Relaxed crystal structures

LiMn2O4 (P213), relaxed in r2SCAN+U:
{"group": "P2_13", "cell": {"a": 8.234}, "sites": [["Mn", "4a", 0.0082, 0.0082, 0.0082], ["Li", "4a", 0.246, 0.246, 0.246], ["Li", "4a", 0.6247, 0.6247, 0.6247], ["Mn", "12b", 0.1227, 0.3811, 0.8715], ["O", "4a", 0.3843, 0.3843, 0.3843], ["O", "4a", 0.8659, 0.8659, 0.8659], ["O", "12b", 0.1554, 0.8543, 0.1222], ["O", "12b", 0.3945, 0.0959, 0.1299]]}

Li3Mn9O16 (C2), relaxed in r2SCAN+U:
{"group": "C2", "cell": {"a": 11.79, "b": 11.769, "c": 8.3, "beta": 90.08}, "sites": [["Mn", "4c", 0.8809, 0.0001, 0.8817], ["Mn", "4c", 0.1213, 0.7495, 0.3856], ["Mn", "4c", 0.3773, 0.9949, 0.8677], ["Li", "4c", 0.1233, 0.2523, 0.3744], ["Li", "2b", 0, 0.4912, 0.5], ["Li", "2a", 0, 0.2527, 0], ["Li", "4c", 0.1279, 0.8712, 0.748], ["Mn", "4c", 0.1247, 0.1297, 0.7435], ["Mn", "4c", 0.3711, 0.124, 0.252], ["Mn", "4c", 0.7536, 0, 0.5032], ["Mn", "4c", 0.2511, 0.7484, -0.0024], ["Mn", "2a", 0, 0.7474, 0], ["Mn", "2b", 0, 0.0073, 0.5], ["Mn", "4c", 0.3728, 0.8736, 0.2547], ["O", "4c", 0.7403, -0.0022, 0.7392], ["O", "4c", 0.2616, 0.7499, 0.2364], ["O", "4c", 0.1245, 0.1142, 0.5099], ["O", "4c", 0.3776, 0.1321, 0.0172], ["O", "4c", 0.3778, 0.3546, 1.0028], ["O", "4c", 0.1191, 0.9012, 0.497], ["O", "4c", 0.476, 0.7546, 0.2587], ["O", "4c", 0.5239, 0.9953, 0.7437], ["O", "4c", 0.0119, 0.0168, 0.7297], ["O", "4c", 0.4808, 0.2323, 0.2583], ["O", "4c", 0.6462, 0.8848, 0.5178], ["O", "4c", 0.3667, 0.8667, 0.0227], ["O", "4c", 0.3694, 0.6318, 0.0304], ["O", "4c", 0.6403, 0.1115, 0.5238], ["O", "4c", 0.2549, 0.2347, 0.2253], ["O", "4c", 0.2404, 0.0117, 0.7233]]}

Li3Mn8O16 (Pm), relaxed in r2SCAN+U:
{"group": "Pm", "cell": {"a": 11.519, "b": 5.727, "c": 8.451, "beta": 89.61}, "sites": [["Mn", "1a", 0, 0, 0.865], ["Mn", "1a", 0.1249, 0, 0.259], ["Mn", "1a", 0.3734, 0, 0.2573], ["Mn", "1a", 0.6207, 0, 0.2618], ["Mn", "1a", 0.8718, 0, 0.2597], ["Mn", "1b", 0.3685, 0.5, 0.7615], ["Mn", "1b", 0.6212, 0.5, 0.7577], ["Mn", "1b", 0.8693, 0.5, 0.748], ["Mn", "2c", -0.0026, 0.2494, 0.5083], ["Mn", "2c", 0.4967, 0.2428, 0.5186], ["Mn", "2c", 0.2498, 0.2531, 0.9995], ["Mn", "2c", 0.744, 0.2485, 0.9962], ["Li", "1b", 0.1253, 0.5, 0.7497], ["Li", "1a", 0.4953, 0, 0.8766], ["Li", "1b", 0.2466, 0.5, 0.3758], ["Li", "1b", 0.7411, 0.5, 0.3729], ["Li", "1b", 0.005, 0.5, 0.1396], ["Li", "1a", 0.2487, 0, 0.6474], ["O", "2c", -0.0031, 0.2247, 0.2773], ["O", "2c", 0.4979, 0.2236, 0.2969], ["O", "2c", 0.2488, 0.2252, 0.2332], ["O", "2c", 0.7467, 0.228, 0.2242], ["O", "2c", 0.9871, 0.2774, 0.7314], ["O", "2c", 0.498, 0.2799, 0.7473], ["O", "2c", 0.2569, 0.2708, 0.7791], ["O", "2c", 0.744, 0.2801, 0.771], ["O", "1a", 0.1391, 0, 1.0004], ["O", "1a", 0.8544, 0, 0.9959], ["O", "1a", 0.3583, 0, 1.0061], ["O", "1a", 0.6378, 0, 0.9989], ["O", "1a", 0.1058, 0, 0.5161], ["O", "1a", 0.388, 0, 0.5233], ["O", "1a", 0.6029, 0, 0.5211], ["O", "1a", 0.8901, 0, 0.5049], ["O", "1b", 0.142, 0.5, 1.0053], ["O", "1b", 0.8591, 0.5, 0.9809], ["O", "1b", 0.3602, 0.5, 0.9869], ["O", "1b", 0.6355, 0.5, 0.9842], ["O", "1b", 0.1029, 0.5, 0.5034], ["O", "1b", 0.3835, 0.5, 0.5329], ["O", "1b", 0.6087, 0.5, 0.5303], ["O", "1b", 0.8813, 0.5, 0.5204]]}

Li7Mn20O40 (Cm), relaxed in r2SCAN+U:
{"group": "Im", "cell": {"a": 28.737, "b": 5.716, "c": 8.49, "beta": 90.16}, "sites": [["Mn", "2a", 0, 0, 0.858], ["Mn", "2a", 0.0482, 0, 0.2544], ["Mn", "2a", 0.1475, 0, 0.2575], ["Mn", "2a", 0.2459, 0, 0.2626], ["Mn", "2a", 0.3458, 0, 0.2407], ["Mn", "2a", 0.4465, 0, 0.2356], ["Mn", "2a", 0.6461, 0, 0.2607], ["Mn", "2a", 0.7476, 0, 0.2604], ["Mn", "2a", 0.8469, 0, 0.242], ["Mn", "2a", 0.9464, 0, 0.2455], ["Mn", "4b", -0.0029, 0.2515, 0.4996], ["Mn", "4b", 0.1972, 0.2429, 0.5202], ["Mn", "4b", 0.3956, 0.2522, 0.4824], ["Mn", "4b", 0.5986, 0.2466, 0.4974], ["Mn", "4b", 0.7965, 0.2498, 0.4994], ["Li", "2a", 0.5488, 0, 0.2461], ["Li", "2a", 0.1972, 0, 0.8783], ["Li", "2a", 0.5976, 0, 0.8718], ["Li", "2a", 0.7935, 0, 0.8686], ["Li", "2a", 0.0979, 0, 0.6446], ["Li", "2a", 0.4989, 0, 0.6336], ["Li", "2a", 0.8966, 0, 0.6174], ["O", "4b", -0.0032, 0.2246, 0.2708], ["O", "4b", 0.1973, 0.2246, 0.2988], ["O", "4b", 0.3956, 0.2214, 0.2523], ["O", "4b", 0.6011, 0.2299, 0.2777], ["O", "4b", 0.7967, 0.2216, 0.277], ["O", "4b", 0.0978, 0.2258, 0.2303], ["O", "4b", 0.2968, 0.2243, 0.2296], ["O", "4b", 0.4932, 0.2244, 0.2227], ["O", "4b", 0.6978, 0.2203, 0.2475], ["O", "4b", 0.8967, 0.2234, 0.2019], ["O", "2a", 0.0542, 0, 0.998], ["O", "2a", 0.9401, 0, 0.978], ["O", "2a", 0.142, 0, 1.0061], ["O", "2a", 0.2534, 0, 1.0016], ["O", "2a", 0.3407, 0, 0.0183], ["O", "2a", 0.4519, 0, 0.0136], ["O", "2a", 0.5396, 0, 0.9971], ["O", "2a", 0.6518, 0, 0.0334], ["O", "2a", 0.7424, 0, 0.0328], ["O", "2a", 0.8528, 0, 0.9781], ["O", "2a", 0.0403, 0, 0.5092], ["O", "2a", 0.1535, 0, 0.5228], ["O", "2a", 0.2397, 0, 0.5228], ["O", "2a", 0.3521, 0, 0.4656], ["O", "2a", 0.4415, 0, 0.4671], ["O", "2a", 0.5551, 0, 0.5013], ["O", "2a", 0.6427, 0, 0.4855], ["O", "2a", 0.7524, 0, 0.4847], ["O", "2a", 0.8399, 0, 0.5028], ["O", "2a", 0.9528, 0, 0.4955]]}

Li7Mn20O40 (Cm), relaxed in r2SCANh:
{"group": "Im", "cell": {"a": 28.555, "b": 5.672, "c": 8.428, "beta": 90.15}, "sites": [["Mn", "2a", 0, 0, 0.858], ["Mn", "2a", 0.0487, 0, 0.2574], ["Mn", "2a", 0.1485, 0, 0.2548], ["Mn", "2a", 0.2461, 0, 0.263], ["Mn", "2a", 0.346, 0, 0.2401], ["Mn", "2a", 0.4468, 0, 0.2346], ["Mn", "2a", 0.6464, 0, 0.26], ["Mn", "2a", 0.7483, 0, 0.2595], ["Mn", "2a", 0.8473, 0, 0.2427], ["Mn", "2a", 0.9467, 0, 0.2446], ["Mn", "4b", -0.0031, 0.2517, 0.4997], ["Mn", "4b", 0.1978, 0.2428, 0.5202], ["Mn", "4b", 0.3959, 0.2528, 0.4818], ["Mn", "4b", 0.5992, 0.2467, 0.4972], ["Mn", "4b", 0.7967, 0.2501, 0.4986], ["Li", "2a", 0.5491, 0, 0.2461], ["Li", "2a", 0.1976, 0, 0.8778], ["Li", "2a", 0.5979, 0, 0.8714], ["Li", "2a", 0.7937, 0, 0.8685], ["Li", "2a", 0.098, 0, 0.6434], ["Li", "2a", 0.4992, 0, 0.6331], ["Li", "2a", 0.8969, 0, 0.6171], ["O", "4b", -0.0032, 0.2247, 0.2713], ["O", "4b", 0.1975, 0.2247, 0.2972], ["O", "4b", 0.396, 0.2209, 0.2515], ["O", "4b", 0.6017, 0.2297, 0.2771], ["O", "4b", 0.7969, 0.2217, 0.276], ["O", "4b", 0.0979, 0.2252, 0.2298], ["O", "4b", 0.2971, 0.2241, 0.2296], ["O", "4b", 0.4928, 0.2239, 0.2215], ["O", "4b", 0.6985, 0.2207, 0.2468], ["O", "4b", 0.8968, 0.2237, 0.201], ["O", "2a", 0.055, 0, 0.9972], ["O", "2a", 0.94, 0, 0.9775], ["O", "2a", 0.1425, 0, 0.0055], ["O", "2a", 0.2538, 0, 0.0016], ["O", "2a", 0.3409, 0, 0.0175], ["O", "2a", 0.4516, 0, 0.0125], ["O", "2a", 0.5394, 0, 0.9966], ["O", "2a", 0.6523, 0, 0.0323], ["O", "2a", 0.7429, 0, 0.0321], ["O", "2a", 0.8531, 0, 0.9767], ["O", "2a", 0.0402, 0, 0.5095], ["O", "2a", 0.1542, 0, 0.5231], ["O", "2a", 0.2403, 0, 0.5196], ["O", "2a", 0.3525, 0, 0.4652], ["O", "2a", 0.4417, 0, 0.466], ["O", "2a", 0.5558, 0, 0.5011], ["O", "2a", 0.6434, 0, 0.4848], ["O", "2a", 0.7527, 0, 0.4841], ["O", "2a", 0.8401, 0, 0.5014], ["O", "2a", 0.9527, 0, 0.4952]]}

Li7Mn20O40 (P1), relaxed in r2SCAN+U:
{"group": "P1", "cell": {"a": 4.968, "b": 9.404, "c": 14.3, "alpha": 89.94, "beta": 89.86, "gamma": 88.26}, "sites": [["Li", "1a", 0.56, 0.045, 0.05], ["Li", "1a", 0.4178, 0.9315, 0.3305], ["Li", "1a", 0.4145, 0.9211, 0.5461], ["Li", "1a", 0.5637, 0.0459, 0.8314], ["Li", "1a", 0.922, 0.5432, 0.2313], ["Li", "1a", 0.0748, 0.4239, 0.5406], ["Li", "1a", 0.9166, 0.5479, 0.8462], ["Mn", "1a", -0.0515, 0.838, 0.0406], ["Mn", "1a", -0.052, 0.8468, 0.2384], ["Mn", "1a", -0.0518, 0.8436, 0.4394], ["Mn", "1a", -0.0538, 0.8451, 0.6416], ["Mn", "1a", -0.0417, 0.8466, 0.8389], ["Mn", "1a", 0.5308, 0.3545, 0.0401], ["Mn", "1a", 0.5343, 0.3477, 0.2403], ["Mn", "1a", 0.5533, 0.3533, 0.4395], ["Mn", "1a", 0.5547, 0.3539, 0.6406], ["Mn", "1a", 0.5249, 0.3513, 0.8396], ["Mn", "1a", 1.0307, 0.1339, 0.1405], ["Mn", "1a", 1.0293, 0.136, 0.3389], ["Mn", "1a", 1.0247, 0.1238, 0.5395], ["Mn", "1a", 1.0384, 0.1359, 0.7395], ["Mn", "1a", 1.0294, 0.1295, 0.9407], ["Mn", "1a", 0.4351, 0.62, 0.1384], ["Mn", "1a", 0.4474, 0.6187, 0.3401], ["Mn", "1a", 0.4663, 0.6233, 0.5404], ["Mn", "1a", 0.4445, 0.623, 0.7398], ["Mn", "1a", 0.4323, 0.6202, 0.941], ["O", "1a", 0.8159, 0.2136, 0.0388], ["O", "1a", 0.8348, 0.2269, 0.2388], ["O", "1a", 0.857, 0.2301, 0.4423], ["O", "1a", 0.859, 0.2304, 0.6385], ["O", "1a", 0.8146, 0.2159, 0.8411], ["O", "1a", 0.6039, 0.7101, 0.0382], ["O", "1a", 0.6285, 0.7029, 0.2403], ["O", "1a", 0.6379, 0.7138, 0.4393], ["O", "1a", 0.636, 0.7142, 0.6408], ["O", "1a", 0.6221, 0.7049, 0.8404], ["O", "1a", 0.1958, 0.0318, 0.0378], ["O", "1a", 0.1945, 0.0309, 0.2428], ["O", "1a", 0.1883, 0.0036, 0.4412], ["O", "1a", 0.1798, 0.0063, 0.6369], ["O", "1a", 0.1981, 0.0359, 0.84], ["O", "1a", 0.2802, 0.5119, 0.0402], ["O", "1a", 0.2863, 0.5124, 0.2429], ["O", "1a", 0.2987, 0.5145, 0.4453], ["O", "1a", 0.3004, 0.5144, 0.6363], ["O", "1a", 0.2809, 0.5132, 0.8361], ["O", "1a", 0.1326, 0.7418, 0.1426], ["O", "1a", 0.158, 0.7586, 0.3399], ["O", "1a", 0.1597, 0.7575, 0.5409], ["O", "1a", 0.1415, 0.7483, 0.7382], ["O", "1a", 0.1278, 0.7445, 0.9377], ["O", "1a", 0.3609, 0.2638, 0.1391], ["O", "1a", 0.3731, 0.2623, 0.344], ["O", "1a", 0.3726, 0.2683, 0.5408], ["O", "1a", 0.3723, 0.2613, 0.737], ["O", "1a", 0.3392, 0.2636, 0.9397], ["O", "1a", 0.782, 0.9433, 0.1369], ["O", "1a", 0.7813, 0.9438, 0.3431], ["O", "1a", 0.7774, 0.9373, 0.5399], ["O", "1a", 0.7827, 0.9448, 0.74], ["O", "1a", 0.7912, 0.9686, 0.9387], ["O", "1a", 0.6895, 0.4598, 0.1396], ["O", "1a", 0.7007, 0.4625, 0.3375], ["O", "1a", 0.7109, 0.4649, 0.5407], ["O", "1a", 0.698, 0.4621, 0.7444], ["O", "1a", 0.6853, 0.46, 0.9369]]}
